Relaxed structures from a DFT study of an interstitial N2 molecule in amorphous Ga2O3

They can include metastable forms and reference structures, such as a clean host or a free molecule. Learned potentials proposed many of the starting structures, and made any amorphous part.

A periodic cell (Ga72N2O108), relaxed in r2SCAN:
182
Lattice="12.9476 0 0 0 12.9476 0 0 0 12.9476" pbc="T T T"
Ga 2.147 1.1 0.067
O 12.162 6.001 0.286
O 2.631 7.06 0.308
Ga 2.07 8.804 0.301
O 10.498 0.422 0.364
Ga 12.306 10.212 0.448
O 6.02 11.605 0.411
Ga 9.162 4.819 0.492
Ga 6.447 5.93 0.549
O 4.286 9.64 0.522
O 0.411 0.878 0.746
Ga 7.021 2.54 0.926
Ga 6.246 9.72 0.868
O 0.187 3.6 0.966
O 8.196 9.65 0.987
O 10.399 3.589 1.059
O 3.744 3.893 1.082
O 7.444 4.437 1.101
Ga 3.326 11.118 1.155
O 5.574 1.429 1.436
Ga 3.59 5.743 1.431
O 9.434 6.388 1.449
Ga 10.062 1.834 1.471
Ga 11.227 6.895 1.604
O 6.767 7.448 1.572
O 10.524 8.63 1.653
O 2.679 1.553 1.813
O 1.969 9.982 1.77
Ga 8.575 8.007 1.921
Ga 5.666 12.616 1.932
O 8.35 1.908 2.225
O 12.064 10.796 2.202
Ga 0.197 1.93 2.257
Ga 4.238 2.557 2.254
Ga 0.427 4.818 2.315
O 2.132 5.539 2.601
O 3.955 12.132 2.579
O 5.008 5.989 2.722
O 5.996 9.712 2.715
O 11.349 1.546 2.788
O 12.241 6.188 2.985
Ga 5.436 7.9 3.02
O 3.582 8.052 3.053
Ga 10.687 9.825 3.083
O 5.82 3.304 3.157
O 6.979 12.257 3.165
O 0.889 0.465 3.372
Ga 2.771 0.501 3.499
O 0.367 3.348 3.518
Ga 0.062 11.786 3.476
Ga 7.841 0.872 3.618
O 8.294 8.501 3.722
Ga 2.428 9.427 3.657
O 9.29 10.907 3.687
Ga 6.15 4.966 3.761
Ga 7.423 10.367 3.79
O 3.84 1.991 3.997
Ga 2.617 6.682 3.96
O 1.337 7.984 4.182
O 11.398 8.607 4.237
O 7.774 5.66 4.253
O 1.459 10.872 4.276
O 10.136 3.7 4.423
Ga 10.737 1.999 4.466
O 9.413 0.711 4.649
Ga 12.711 7.171 4.556
O 11.666 11.917 4.733
O 5.791 7.642 4.847
O 6.953 1.688 5.023
Ga 5.318 2.609 4.993
Ga 7.703 7.375 5.104
Ga 0.161 3.61 5.293
Ga 9.127 4.849 5.31
O 3.544 9.8 5.282
Ga 9.81 11.759 5.31
O 2.784 0.08 5.405
O 0.6 5.501 5.361
O 5.596 4.476 5.508
O 3.189 5.924 5.475
O 6.598 10.204 5.459
O 12.05 1.637 5.846
O 9.587 6.745 5.758
Ga 10.589 8.349 5.889
Ga 2.419 11.241 5.902
Ga 5.092 9.031 6.064
O 1.737 3.17 6.196
O 8.113 12.289 6.173
O 12.16 7.485 6.348
O 9.941 9.992 6.272
Ga 12.236 12.723 6.316
Ga 8.219 1.158 6.351
Ga 2.667 1.59 6.505
Ga 4.725 5.75 6.491
O 4.466 2.058 6.61
O 11.892 4.096 6.63
Ga 2.032 5.017 6.677
O 0.735 11.795 6.861
O 9.582 2.186 7.02
O 7.493 7.51 6.955
Ga 6.816 11.304 7.009
O 8.483 4.728 7.059
O 10.623 12.336 7.148
Ga 12.239 5.857 7.208
O 4.718 7.414 7.301
Ga 11.297 2.62 7.5
O 7.226 1.933 7.739
O 3.603 4.812 7.712
O 5.604 9.911 7.736
O 3.046 11.101 7.727
Ga 9.053 6.448 7.771
O 5.631 12.536 7.934
Ga 5.516 1.444 7.975
Ga 9.951 10.8 7.966
O 0.912 5.643 8.078
N 1.575 8.569 8.054
O 1.931 1.011 8.157
Ga 7.608 8.889 8.186
Ga 8.533 3.264 8.256
O 10.848 6.016 8.35
O 8.105 10.666 8.317
O 9.461 8.305 8.362
Ga 1.688 12.122 8.454
Ga 4.566 11.238 8.794
O 12.194 1.736 8.874
N 0.847 8.644 8.865
O 10.253 3.479 9.129
Ga 5.118 7.19 9.075
Ga 3.807 3.983 9.314
O 4.564 2.259 9.372
O 5.537 5.41 9.378
O 10.964 10.246 9.431
O 1.843 3.482 9.499
O 6.686 8.048 9.532
Ga 0.995 1.854 9.583
O 8.673 5.97 9.58
O 7.496 3.445 9.839
Ga 0.904 5.041 9.845
O 0.722 11.388 9.812
Ga 10.36 8.534 9.949
O 3.277 12.384 10.01
Ga 10.73 1.949 10.149
Ga 10.526 5.321 10.089
Ga 7.151 5.176 10.246
O 8.988 1.239 10.314
O 4.103 7.76 10.543
O 5.283 10.756 10.505
Ga 4.18 0.92 10.662
O 12.295 4.759 10.731
O 11.378 7.277 10.699
Ga 11.951 11.253 10.668
O 6.027 0.551 10.851
O 1.416 6.475 10.938
O 11.155 12.905 10.851
Ga 7.274 2.047 11.018
O 3.516 4.678 11.018
O 1.056 0.914 11.18
Ga 7.388 7.899 11.205
O 8.967 8.77 11.189
Ga 1.884 11.54 11.316
Ga 4.44 9.387 11.527
Ga 6.438 11.836 11.544
Ga 3.246 6.459 11.573
O 2.537 9.758 11.638
O 11.615 2.375 11.711
O 8.294 11.643 11.707
O 9.99 4.777 11.811
O 7.314 6.177 11.848
Ga 12.793 7.043 11.831
Ga 9.333 0.264 11.88
O 3.473 1.961 11.98
O 6.237 8.952 12.122
O 6.101 3.171 12.159
O 10.901 10.358 12.203
Ga 12.265 0.684 12.253
Ga 4.343 3.622 12.311
O 0.171 11.46 12.261
Ga 9.125 10.128 12.434
O 8.06 1.569 12.639
Ga 11.745 4.057 12.578
O 2.839 12.296 12.778
O 4.761 5.876 12.868
O 0.21 8.589 12.946

A periodic cell (Ga72N2O108), relaxed in HSE06:
182
Lattice="12.9476 0 0 0 12.9476 0 0 0 12.9476" pbc="T T T"
O 0.216 8.589 0.003
Ga 2.152 1.094 0.07
O 12.146 6.015 0.283
O 2.661 7.065 0.308
Ga 2.069 8.797 0.305
O 10.501 0.447 0.353
Ga 12.31 10.212 0.444
O 6.034 11.619 0.406
Ga 9.164 4.823 0.489
Ga 6.457 5.928 0.526
O 4.304 9.662 0.516
O 0.412 0.912 0.73
Ga 7.025 2.534 0.913
Ga 6.255 9.741 0.859
O 0.168 3.618 0.981
O 10.39 3.586 1.043
O 8.197 9.632 0.972
O 3.738 3.883 1.088
O 7.445 4.43 1.068
Ga 3.324 11.115 1.152
Ga 3.596 5.73 1.436
O 5.59 1.433 1.46
Ga 10.057 1.84 1.471
O 9.429 6.383 1.457
Ga 11.219 6.887 1.614
O 6.763 7.422 1.581
O 10.515 8.616 1.668
O 2.696 1.542 1.808
O 1.985 9.969 1.772
Ga 8.566 8.001 1.923
Ga 5.669 12.616 1.932
O 8.347 1.899 2.218
O 12.066 10.782 2.202
Ga 0.182 1.932 2.256
Ga 4.245 2.553 2.259
Ga 0.435 4.815 2.336
O 2.134 5.55 2.604
O 3.958 12.133 2.567
O 6.017 9.707 2.7
O 11.34 1.562 2.79
O 4.975 5.998 2.756
O 12.248 6.188 2.985
Ga 5.44 7.906 3.017
O 3.591 8.068 3.069
Ga 10.689 9.817 3.084
O 5.804 3.322 3.176
O 6.984 12.257 3.159
O 0.89 0.449 3.337
Ga 2.77 0.503 3.488
O 0.37 3.339 3.526
Ga 0.06 11.776 3.474
Ga 7.839 0.871 3.616
O 8.291 8.497 3.72
Ga 2.425 9.423 3.671
O 9.292 10.893 3.698
Ga 6.121 4.98 3.787
Ga 7.423 10.367 3.792
O 3.846 1.978 3.994
Ga 2.649 6.682 3.962
O 1.354 7.969 4.196
O 11.41 8.604 4.235
O 7.752 5.66 4.271
O 1.454 10.866 4.278
O 10.124 3.694 4.447
Ga 10.726 1.997 4.47
O 9.406 0.709 4.648
Ga 12.723 7.167 4.553
O 11.664 11.921 4.726
O 5.798 7.666 4.841
O 6.949 1.682 5.018
Ga 5.314 2.605 4.993
Ga 7.699 7.38 5.102
Ga 0.164 3.601 5.298
Ga 9.115 4.856 5.309
O 3.533 9.803 5.296
Ga 9.809 11.755 5.313
O 2.76 0.087 5.395
O 0.597 5.487 5.368
O 5.579 4.474 5.527
O 3.185 5.926 5.491
O 6.592 10.216 5.455
O 12.037 1.632 5.844
O 9.588 6.744 5.752
Ga 10.597 8.341 5.879
Ga 2.413 11.252 5.901
Ga 5.09 9.038 6.062
O 1.737 3.164 6.198
O 8.114 12.29 6.178
Ga 8.209 1.157 6.35
O 12.158 7.467 6.335
O 9.96 9.984 6.274
Ga 12.229 12.719 6.308
Ga 2.661 1.583 6.506
Ga 4.71 5.734 6.524
O 4.46 2.038 6.604
O 11.9 4.084 6.635
Ga 2.023 5.012 6.677
O 0.733 11.808 6.861
O 9.571 2.176 7.031
O 7.513 7.519 6.95
Ga 6.815 11.301 7.008
O 8.487 4.729 7.059
O 10.623 12.324 7.136
Ga 12.238 5.848 7.205
O 4.739 7.408 7.298
Ga 11.284 2.616 7.494
O 7.214 1.94 7.73
O 3.584 4.801 7.727
O 5.593 9.921 7.727
O 3.043 11.122 7.723
Ga 9.061 6.448 7.766
O 5.635 12.535 7.938
Ga 5.511 1.44 7.971
Ga 9.957 10.793 7.961
O 0.905 5.636 8.079
O 1.918 1.011 8.16
Ga 7.63 8.882 8.184
Ga 8.523 3.266 8.253
O 10.849 6.009 8.344
N 1.818 8.5 8.35
O 8.11 10.656 8.298
O 9.473 8.304 8.366
Ga 1.682 12.123 8.458
N 0.776 8.683 8.605
Ga 4.566 11.238 8.788
O 12.18 1.748 8.873
O 10.241 3.483 9.126
Ga 5.123 7.205 9.076
Ga 3.765 3.955 9.319
O 4.546 2.247 9.363
O 5.545 5.431 9.359
O 10.951 10.264 9.443
O 1.822 3.485 9.52
O 6.691 8.066 9.527
Ga 0.978 1.855 9.58
O 8.677 5.969 9.569
O 7.491 3.448 9.841
Ga 0.893 5.053 9.848
O 0.724 11.381 9.814
Ga 10.369 8.545 9.948
O 3.274 12.38 10.015
Ga 10.723 1.962 10.148
Ga 10.521 5.314 10.08
Ga 7.148 5.187 10.22
O 8.992 1.245 10.32
O 5.278 10.761 10.506
O 4.12 7.756 10.558
Ga 4.176 0.915 10.661
O 12.288 4.778 10.732
O 11.413 7.306 10.676
Ga 11.952 11.265 10.674
O 6.023 0.553 10.846
O 11.16 12.913 10.858
Ga 7.27 2.048 11.017
O 3.534 4.675 11.014
O 1.42 6.47 10.952
O 1.044 0.92 11.171
Ga 7.39 7.911 11.198
O 8.975 8.769 11.188
Ga 1.884 11.525 11.317
Ga 4.445 9.389 11.531
Ga 6.441 11.841 11.537
Ga 3.255 6.454 11.574
O 11.612 2.397 11.699
O 2.544 9.752 11.65
O 8.296 11.646 11.71
O 9.993 4.802 11.812
O 7.301 6.187 11.824
Ga 12.791 7.046 11.834
Ga 9.334 0.268 11.879
O 3.467 1.955 11.975
O 6.242 8.957 12.122
Ga 12.267 0.716 12.24
O 6.088 3.146 12.164
O 10.901 10.364 12.213
Ga 4.339 3.616 12.318
O 0.175 11.449 12.258
Ga 9.126 10.128 12.428
O 8.056 1.564 12.63
Ga 11.74 4.073 12.58
O 2.825 12.289 12.779
O 4.765 5.844 12.877
